Relaxed point defects in Ti5VC4 (C2/m)

Each is one defect in a periodic cell, named by the atoms that it adds and removes. Nearby atoms may have rearranged, and its site needn't be the most stable one. Unless it was free, the lattice is the bulk crystal's, which may come from another functional.

Ga in place of one C atom (C39GaTi50V10, net moment 1.5 μB), relaxed in r2SCAN:
100
Lattice="5.0463 -7.6339 5.8473 5.0463 7.6339 5.8473 -13.1047 0 0.0022" pbc="T T T"
Ti -13.006 0.001 0.031
Ti -9.482 0.001 0.956
Ga -7.139 0.002 1.368
C -0.367 -1.516 1.48
C -0.367 1.519 1.48
Ti 1.623 -1.541 2.111
Ti -4.775 0.001 2.065
Ti 1.623 1.544 2.111
C -9.385 -1.529 2.446
C -2.762 0.001 2.385
C -9.385 1.532 2.446
V -0.738 -3.049 2.922
V -0.743 0.001 2.932
V -0.738 3.052 2.922
V -7.321 -1.671 3.077
V -7.321 1.674 3.077
C -5.229 1.532 3.45
C 1.316 -3.058 3.5
C -5.229 -1.53 3.45
C 1.321 0.001 3.535
C 1.316 3.061 3.5
Ti -3.139 -4.559 3.741
Ti -3.138 4.562 3.741
Ti -9.689 -3.069 3.838
Ti -3.121 -1.539 3.778
Ti -9.66 0.001 3.817
Ti -3.121 1.542 3.778
Ti -9.689 3.072 3.838
C -1.112 -4.52 4.326
C -1.112 4.523 4.326
C -7.639 -3.07 4.42
C -1.112 -1.522 4.381
C -7.644 0.001 4.412
C -1.112 1.525 4.381
C -7.639 3.073 4.42
Ti -5.645 -6.085 4.775
Ti 0.894 -4.57 4.817
Ti -5.584 -3.073 4.815
Ti 0.885 -1.53 4.84
Ti -5.616 0.001 4.786
Ti 0.884 1.533 4.84
Ti -5.584 3.076 4.815
Ti 0.894 4.572 4.817
Ti -5.645 6.088 4.775
Ti -1.491 -5.931 5.686
Ti -1.491 5.933 5.686
Ti -1.548 -3.021 5.839
Ti -1.542 0.001 5.847
Ti -1.548 3.024 5.839
Ti -8.006 -4.586 5.87
Ti -8.009 -1.52 5.896
Ti -8.009 1.523 5.896
Ti -8.006 4.589 5.87
Ti 2.698 -6.114 6.869
Ti -3.942 -4.617 6.913
Ti 2.677 -3.051 6.865
Ti -3.94 -1.526 6.903
Ti 2.669 0.001 6.879
Ti -3.94 1.529 6.903
Ti 2.677 3.054 6.865
Ti -3.942 4.62 6.913
Ti 2.698 6.117 6.869
C -1.919 -4.559 7.31
C 4.676 -3.053 7.324
C -1.92 -1.524 7.313
C 4.671 0.001 7.328
C -1.92 1.527 7.313
C 4.676 3.056 7.324
C -1.919 4.562 7.31
Ti 0.12 -4.592 7.87
Ti 6.689 -3.049 7.926
Ti 0.123 -1.517 7.878
Ti 6.688 0.001 7.939
Ti 0.123 1.52 7.878
Ti 6.689 3.052 7.926
Ti 0.12 4.595 7.87
C 2.235 -4.588 8.177
C 2.229 -1.522 8.2
C 2.229 1.524 8.2
C 2.235 4.591 8.177
C -4.32 -3.056 8.252
C -4.323 0.001 8.257
C -4.32 3.059 8.252
V -2.254 -3.045 8.748
V 4.306 -1.528 8.743
V 4.306 1.531 8.743
V -2.254 3.048 8.748
V -2.263 0.001 8.778
C -0.182 -3.056 9.269
C 6.368 -1.522 9.348
C -0.192 0.001 9.289
C 6.368 1.525 9.348
C -0.182 3.059 9.269
Ti 1.916 0.001 9.643
Ti -4.628 -1.526 9.67
Ti -4.628 1.528 9.67
C -2.604 -1.521 10.234
C 3.924 0.001 10.209
C -2.604 1.524 10.234
Ti 5.899 0.001 10.684
